Relaxed structures from a DFT study of N on C's site in a stack of monoclinic HfO2(001) between Ti3AlC(001) electrodes

They can include metastable forms and reference structures, such as a clean host or a free molecule. Learned potentials proposed many of the starting structures, and made any amorphous part.

A periodic cell (Al24C15Hf60NO120Ti56, net moment 1.2 μB), relaxed in r2SCAN:
276
Lattice="11.465 0 0 0.1213 11.555 0 -0.1703 -0.0264 27.0617" pbc="T T T"
Al 5.263 0.032 0.007
Ti 5.618 3.122 -0.002
Ti 2.588 6.074 0.038
Al 8.374 8.838 0.016
Al 11 0.031 0.052
Al 8.283 3.093 0.224
Al 5.434 5.794 0.209
Al 2.537 8.811 0.175
Ti 1.068 1.581 1.826
Ti 3.898 1.577 1.844
Ti 6.869 10.218 1.83
Ti 1.106 4.424 1.879
Ti 9.715 7.316 1.934
C 2.455 0.12 1.959
C 8.2 0.107 2.025
Ti 6.741 1.519 2.007
C 11.102 2.996 2.045
Ti 3.918 4.405 2.021
Ti 6.899 7.367 1.986
C 5.425 8.765 1.99
C 11.164 8.772 2.018
Ti 4.036 10.243 2.007
Ti 9.712 10.196 1.977
Ti 9.663 1.542 2.051
C 5.369 2.998 2.083
Ti 9.733 4.485 2.13
C 2.533 5.88 2.106
C 8.274 5.886 2.078
Ti 1.066 7.277 2.052
Ti 3.999 7.306 2.128
Ti 1.126 10.233 2.073
Ti 6.82 4.452 2.229
Ti 8.11 0.026 4.102
Al 5.329 0.1 4.104
Al 11.068 0.128 4.084
Ti 2.529 0.228 4.066
Al 2.497 2.992 4.119
Al 8.251 2.976 4.148
Ti 11.223 3.04 4.141
Ti 11.076 8.693 4.116
Al 2.569 8.764 4.11
Ti 5.525 8.849 4.101
Al 8.29 8.769 4.124
Ti 5.264 2.897 4.159
Ti 2.459 5.768 4.181
Al 5.4 5.894 4.168
Al 11.137 5.879 4.175
Ti 8.331 5.98 4.212
Ti 1.133 10.225 6.039
Ti 9.66 1.531 6.131
C 2.476 0.114 6.162
C 8.194 0.107 6.183
N 5.378 2.978 6.22
C 11.096 2.993 6.24
Ti 6.827 4.404 6.183
Ti 3.984 7.326 6.16
C 5.429 8.773 6.183
C 11.152 8.768 6.221
Ti 9.707 10.187 6.169
Ti 4.061 10.271 6.2
Ti 6.713 1.487 6.272
Ti 1.096 1.592 6.273
Ti 3.939 4.399 6.271
Ti 9.725 4.476 6.264
C 2.544 5.878 6.289
Ti 1.064 7.279 6.283
Ti 6.879 7.348 6.303
Ti 3.92 1.559 6.377
C 8.251 5.879 6.375
Ti 9.687 7.344 6.418
Ti 6.881 10.202 6.368
Ti 1.104 4.423 6.452
Al 2.559 8.88 8.023
Al 11.033 0.035 8.069
Al 8.272 2.907 8.066
Al 5.387 5.836 8.152
Ti 8.276 0.17 8.289
Al 2.6 3.072 8.297
Ti 5.38 3.107 8.296
Al 11.087 5.855 8.264
Ti 5.369 8.598 8.266
Ti 11.308 8.961 8.345
Ti 2.387 11.546 8.268
Al 5.302 0.078 8.354
Ti 11.098 2.748 8.372
Ti 2.638 6.162 8.431
Al 8.397 8.943 8.406
Ti 8.246 5.488 8.534
O 3.529 3.227 9.931
O 2.464 0.704 10.015
O 10.355 5.852 9.969
O 5.769 8.292 10.135
O 8.036 0.938 10.15
O 0.241 2.371 10.328
O 11.272 8.616 10.277
O 5.273 11.467 10.297
O 7.603 4.856 10.532
O 2.543 6.728 10.453
Hf 6.406 6.443 10.894
Hf 1.81 8.541 10.875
Hf 4.059 1.573 10.994
Hf 10.946 4.116 10.967
Hf 7.743 2.854 11.092
Hf 8.828 10.943 11.102
Hf 0.851 0.644 11.244
Hf 3.199 4.949 11.218
Hf 10.144 7.361 11.359
Hf 5.43 9.779 11.389
O 5.817 2.497 11.548
O 8.127 7.281 11.623
O 10.397 0.111 11.728
O 1.227 4.687 11.713
O 3.487 9.403 11.68
O 9.604 3.098 12.143
O 5.092 5.381 12.092
O 7.348 10.052 12.244
O 2.744 0.773 12.431
O 0.565 7.613 12.41
O 1.239 10.184 12.471
O 3.536 3.184 12.556
O 10.399 5.589 12.587
O 5.843 7.856 12.647
O 8.104 0.909 12.653
O 9.713 8.765 12.906
O 0.48 1.676 13.039
O 7.38 3.864 13.057
O 2.87 6.067 13.135
O 5.101 10.835 13.179
Hf 9.961 1.242 13.517
Hf 5.412 3.545 13.452
Hf 7.721 8.202 13.494
Hf 3.076 10.469 13.525
Hf 0.871 5.836 13.554
Hf 9.077 4.552 13.884
Hf 4.537 6.856 13.923
Hf 0.011 9.182 13.896
Hf 6.896 11.514 13.943
Hf 2.239 2.231 13.971
O 5.812 1.736 14.267
O 1.296 4.011 14.332
O 8.226 6.399 14.273
O 3.577 8.632 14.291
O 10.581 11.015 14.335
O 10.002 2.887 14.842
O 5.46 5.165 14.837
O 0.916 7.476 14.945
O 7.798 9.812 14.875
O 3.107 0.519 14.971
O 8.477 0.809 15.197
O 3.899 3.117 15.174
O 10.823 5.429 15.18
O 6.268 7.748 15.202
O 1.658 10.043 15.165
O 8.071 4.268 15.718
O 10.358 8.827 15.673
O 1.147 1.909 15.774
O 3.572 6.579 15.816
O 5.914 11.221 15.814
Hf 4.785 1.429 16.142
Hf 0.235 3.742 16.134
Hf 7.148 6.068 16.129
Hf 9.485 10.669 16.124
Hf 2.58 8.349 16.152
Hf 8.538 2.45 16.529
Hf 1.64 0.108 16.585
Hf 3.98 4.732 16.552
Hf 10.889 7.057 16.552
Hf 6.321 9.372 16.562
O 6.528 2.176 16.895
O 1.971 4.475 16.907
O 4.312 9.116 16.906
O 8.879 6.721 16.962
O 11.221 11.318 16.954
O 10.42 2.71 17.473
O 5.878 5.036 17.509
O 1.317 7.325 17.541
O 8.221 9.647 17.522
O 3.542 0.398 17.555
O 8.825 0.563 17.779
O 4.256 2.857 17.776
O 11.174 5.184 17.804
O 6.616 7.495 17.809
O 2.055 9.787 17.83
O 1.267 1.111 18.409
O 8.166 3.501 18.353
O 3.624 5.689 18.445
O 10.516 8.122 18.361
O 5.953 10.339 18.429
Hf 10.716 0.831 18.745
Hf 6.161 3.159 18.733
Hf 1.61 5.451 18.769
Hf 8.508 7.786 18.781
Hf 3.952 10.077 18.788
Hf 3.012 1.817 19.187
Hf 9.886 4.184 19.161
Hf 5.355 6.472 19.194
Hf 0.778 8.759 19.204
Hf 7.694 11.087 19.177
O 6.635 1.344 19.529
O 2.005 3.583 19.506
O 4.35 8.234 19.541
O 11.363 10.591 19.619
O 9.061 6.035 19.675
O 10.77 2.501 20.042
O 1.675 7.082 20.14
O 3.903 0.137 20.154
O 6.28 4.778 20.164
O 8.586 9.409 20.158
O 4.693 2.741 20.348
O 9.258 0.408 20.369
O 0.142 5.029 20.45
O 7.025 7.355 20.416
O 2.466 9.645 20.537
O 8.795 3.853 20.952
O 11.149 8.416 21.012
O 6.653 10.808 21.012
O 1.968 1.484 21.078
O 4.371 6.179 21.064
Hf 5.537 1.012 21.337
Hf 1.006 3.307 21.342
Hf 7.925 5.66 21.441
Hf 3.405 7.946 21.438
Hf 10.296 10.289 21.404
Hf 9.243 2.049 21.72
Hf 4.858 4.327 21.796
Hf 0.235 6.642 21.824
Hf 7.109 8.998 21.831
Hf 2.473 11.227 21.922
O 2.805 3.955 22.112
O 7.284 1.642 22.224
O 5.095 8.739 22.207
O 0.516 10.898 22.379
O 11.136 2.282 22.514
O 9.733 5.965 22.506
O 2.107 6.861 22.673
O 4.245 0.035 22.783
O 6.685 4.64 22.834
O 9.07 9.225 22.765
O 9.562 0.23 22.942
O 5.033 2.456 22.891
O 7.429 7.197 22.971
O 0.542 4.727 23.132
O 2.847 9.34 23.29
O 8.861 3.145 23.576
O 11.326 7.764 23.614
O 4.434 5.311 23.669
O 6.783 10.077 23.675
O 1.94 0.712 23.868
Hf 2.485 4.879 23.926
Hf -0.065 0.846 23.972
Hf 6.975 2.542 24.085
Hf 9.313 7.378 24.057
Hf 4.802 9.788 24.111
Hf 3.774 1.587 24.322
Hf 10.312 4.295 24.282
Hf 6.136 6.178 24.43
Hf 8.648 10.672 24.376
Hf 1.616 8.146 24.499
O 5.33 7.981 24.871
O 7.619 0.815 24.959
O 2.649 3.205 25.017
O 8.167 5.976 25.02
O 11.134 2.596 25.057
O 2.245 6.397 25.176
O 5.353 2.375 25.305
O 10.567 11.235 25.313
O 9.04 8.858 25.418
O 4.295 11.453 25.41
Al 2.4 3.033 26.943
Ti 5.164 8.491 26.907
Ti 2.519 11.433 26.926
Ti 7.907 0.371 26.987
Ti 10.864 3.019 26.961
Ti 7.982 5.681 26.982
Al 10.882 5.814 26.953
Ti 11.028 8.719 26.979

A periodic cell (Al24C15Hf60NO120Ti56, net moment 1.1 μB), relaxed in r2SCAN:
276
Lattice="11.465 0 0 0.1213 11.555 0 -0.1703 -0.0264 27.0617" pbc="T T T"
Al 5.265 0.034 0.011
Ti 5.62 3.123 0.003
Ti 2.591 6.076 0.043
Al 8.377 8.84 0.02
Al 11.002 0.033 0.056
Al 8.285 3.095 0.23
Al 5.437 5.796 0.213
Al 2.54 8.813 0.18
Ti 1.071 1.584 1.829
Ti 3.901 1.579 1.849
Ti 6.87 10.221 1.834
Ti 1.107 4.427 1.883
Ti 9.718 7.318 1.939
C 2.457 0.123 1.963
C 8.202 0.11 2.029
Ti 6.743 1.522 2.011
C 11.104 2.999 2.049
Ti 3.92 4.407 2.026
Ti 6.902 7.369 1.989
C 5.427 8.767 1.994
C 11.166 8.774 2.023
Ti 4.038 10.245 2.012
Ti 9.714 10.198 1.981
Ti 9.665 1.544 2.055
C 5.371 3 2.089
Ti 9.735 4.487 2.135
C 2.535 5.883 2.11
C 8.276 5.888 2.082
Ti 1.069 7.28 2.058
Ti 4.002 7.307 2.133
Ti 1.128 10.236 2.077
Ti 6.821 4.454 2.234
Ti 8.112 0.029 4.106
Al 5.331 0.103 4.108
Al 11.07 0.131 4.089
Ti 2.531 0.231 4.07
Al 2.499 2.994 4.125
Ti 11.225 3.042 4.146
Ti 11.078 8.696 4.121
Al 2.571 8.767 4.115
Al 8.292 8.772 4.128
Ti 5.527 8.853 4.105
Ti 5.265 2.901 4.166
Al 8.253 2.978 4.153
Ti 2.462 5.769 4.186
Al 5.402 5.896 4.173
Al 11.139 5.882 4.18
Ti 8.333 5.982 4.216
Ti 1.134 10.228 6.045
Ti 9.661 1.534 6.136
C 2.478 0.117 6.166
C 8.195 0.11 6.186
N 5.38 2.98 6.231
C 11.097 2.995 6.245
Ti 6.827 4.408 6.187
Ti 3.987 7.328 6.164
C 5.432 8.776 6.186
C 11.154 8.77 6.226
Ti 9.708 10.19 6.173
Ti 4.062 10.273 6.203
Ti 6.714 1.49 6.278
Ti 1.098 1.595 6.278
Ti 3.941 4.4 6.28
Ti 9.725 4.478 6.269
C 2.546 5.88 6.293
Ti 1.067 7.282 6.287
Ti 6.883 7.353 6.305
Ti 3.923 1.561 6.384
C 8.253 5.882 6.38
Ti 9.69 7.346 6.423
Ti 6.882 10.206 6.37
Ti 1.105 4.426 6.456
Al 2.562 8.882 8.027
Al 11.035 0.038 8.076
Al 8.271 2.909 8.072
Al 5.392 5.844 8.154
Ti 2.268 -0.007 8.272
Ti 8.277 0.172 8.292
Al 2.596 3.071 8.3
Ti 5.363 3.124 8.308
Al 11.089 5.858 8.268
Ti 5.372 8.603 8.269
Ti 11.311 8.964 8.35
Al 5.303 0.077 8.355
Ti 11.098 2.752 8.378
Ti 2.643 6.162 8.436
Al 8.399 8.947 8.41
Ti 8.25 5.49 8.538
O 3.555 3.225 9.924
O 2.467 0.716 10.017
O 10.357 5.853 9.973
O 5.77 8.294 10.138
O 8.036 0.94 10.153
O 0.244 2.372 10.333
O 11.275 8.616 10.282
O 5.276 11.472 10.299
O 7.604 4.855 10.538
O 2.55 6.732 10.458
Hf 6.41 6.444 10.895
Hf 1.815 8.544 10.878
Hf 4.062 1.571 11.002
Hf 10.952 4.118 10.97
Hf 7.75 2.854 11.098
Hf 8.832 10.943 11.101
Hf 0.853 0.643 11.247
Hf 3.205 4.95 11.217
Hf 10.149 7.361 11.364
Hf 5.435 9.78 11.391
O 5.822 2.499 11.546
O 8.132 7.283 11.625
O 10.399 0.112 11.731
O 1.233 4.687 11.714
O 3.491 9.406 11.683
O 9.609 3.1 12.15
O 5.097 5.381 12.094
O 7.353 10.055 12.246
O 2.747 0.773 12.434
O 0.57 7.614 12.414
O 1.243 10.185 12.476
O 3.54 3.183 12.555
O 10.406 5.59 12.591
O 5.847 7.858 12.65
O 8.107 0.914 12.655
O 9.717 8.765 12.912
O 0.483 1.675 13.043
O 7.385 3.863 13.063
O 2.875 6.067 13.136
O 5.105 10.839 13.18
Hf 9.964 1.243 13.52
Hf 5.416 3.548 13.453
Hf 7.725 8.203 13.497
Hf 3.08 10.47 13.529
Hf 0.877 5.837 13.557
Hf 9.082 4.554 13.888
Hf 4.542 6.858 13.925
Hf 0.015 9.183 13.9
Hf 6.9 11.517 13.945
Hf 2.241 2.232 13.974
O 5.814 1.738 14.268
O 1.299 4.012 14.335
O 8.23 6.4 14.275
O 3.581 8.633 14.294
O 10.585 11.016 14.338
O 10.005 2.887 14.847
O 5.464 5.166 14.839
O 0.92 7.477 14.948
O 7.801 9.814 14.877
O 3.11 0.52 14.974
O 8.48 0.81 15.2
O 3.903 3.119 15.176
O 10.827 5.43 15.184
O 6.272 7.749 15.205
O 1.662 10.044 15.169
O 8.077 4.27 15.722
O 10.363 8.829 15.678
O 1.151 1.911 15.777
O 3.576 6.581 15.819
O 5.918 11.223 15.816
Hf 4.789 1.431 16.144
Hf 0.239 3.743 16.137
Hf 7.152 6.069 16.133
Hf 9.489 10.671 16.128
Hf 2.584 8.35 16.156
Hf 8.542 2.451 16.532
Hf 1.644 0.109 16.589
Hf 3.983 4.733 16.555
Hf 10.893 7.058 16.556
Hf 6.325 9.374 16.565
O 6.532 2.178 16.898
O 1.975 4.477 16.91
O 4.316 9.118 16.91
O 8.882 6.723 16.965
O 11.224 11.32 16.957
O 10.424 2.712 17.476
O 5.882 5.038 17.511
O 1.321 7.327 17.544
O 8.224 9.649 17.524
O 3.546 0.4 17.558
O 8.829 0.565 17.782
O 4.26 2.859 17.778
O 11.178 5.186 17.808
O 6.62 7.497 17.812
O 2.059 9.789 17.834
O 1.271 1.113 18.412
O 8.169 3.502 18.356
O 3.627 5.691 18.448
O 10.519 8.124 18.365
O 5.956 10.342 18.431
Hf 10.719 0.833 18.749
Hf 6.165 3.161 18.736
Hf 1.613 5.453 18.773
Hf 8.512 7.788 18.784
Hf 3.955 10.079 18.792
Hf 3.015 1.819 19.19
Hf 9.89 4.186 19.165
Hf 5.358 6.474 19.197
Hf 0.781 8.761 19.208
Hf 7.697 11.089 19.181
O 6.639 1.346 19.532
O 2.009 3.585 19.51
O 4.354 8.237 19.545
O 11.366 10.593 19.622
O 9.064 6.037 19.678
O 10.773 2.503 20.045
O 1.678 7.084 20.143
O 3.907 0.14 20.156
O 6.283 4.78 20.166
O 8.589 9.411 20.161
O 9.262 0.41 20.372
O 4.696 2.743 20.351
O 7.028 7.357 20.42
O 0.146 5.031 20.453
O 2.469 9.647 20.541
O 8.798 3.855 20.955
O 11.153 8.418 21.016
O 6.656 10.81 21.015
O 1.972 1.486 21.081
O 4.374 6.181 21.067
Hf 5.54 1.014 21.341
Hf 1.009 3.309 21.346
Hf 7.928 5.662 21.445
Hf 3.408 7.948 21.442
Hf 10.299 10.291 21.408
Hf 9.246 2.051 21.724
Hf 4.861 4.329 21.8
Hf 0.239 6.644 21.828
Hf 7.112 9 21.835
Hf 2.475 11.229 21.926
O 2.808 3.957 22.116
O 7.287 1.644 22.227
O 5.099 8.741 22.211
O 0.519 10.9 22.384
O 11.14 2.283 22.516
O 9.737 5.967 22.509
O 2.11 6.863 22.677
O 4.248 0.038 22.787
O 6.688 4.643 22.836
O 9.073 9.228 22.769
O 9.565 0.232 22.946
O 5.036 2.459 22.895
O 7.432 7.199 22.975
O 0.545 4.729 23.136
O 2.85 9.342 23.294
O 8.864 3.147 23.578
O 11.329 7.766 23.617
O 4.438 5.312 23.673
O 6.786 10.08 23.678
O 1.943 0.715 23.871
Hf 2.488 4.881 23.93
Hf -0.063 0.85 23.977
Hf 6.978 2.544 24.089
Hf 9.317 7.38 24.062
Hf 4.806 9.79 24.115
Hf 3.777 1.589 24.326
Hf 10.312 4.301 24.287
Hf 6.139 6.179 24.433
Hf 8.651 10.675 24.38
Hf 1.619 8.149 24.503
O 5.333 7.982 24.874
O 7.622 0.817 24.962
O 2.651 3.207 25.022
O 8.173 5.973 25.021
O 11.135 2.601 25.06
O 2.247 6.399 25.18
O 5.355 2.378 25.309
O 10.569 11.238 25.316
O 9.042 8.86 25.422
O 4.297 11.455 25.414
Al 2.403 3.035 26.947
Ti 5.165 8.493 26.91
Ti 2.521 11.434 26.93
Ti 7.909 0.374 26.991
Ti 10.866 3.023 26.965
Ti 7.985 5.682 26.985
Al 10.885 5.817 26.957
Ti 11.031 8.721 26.984
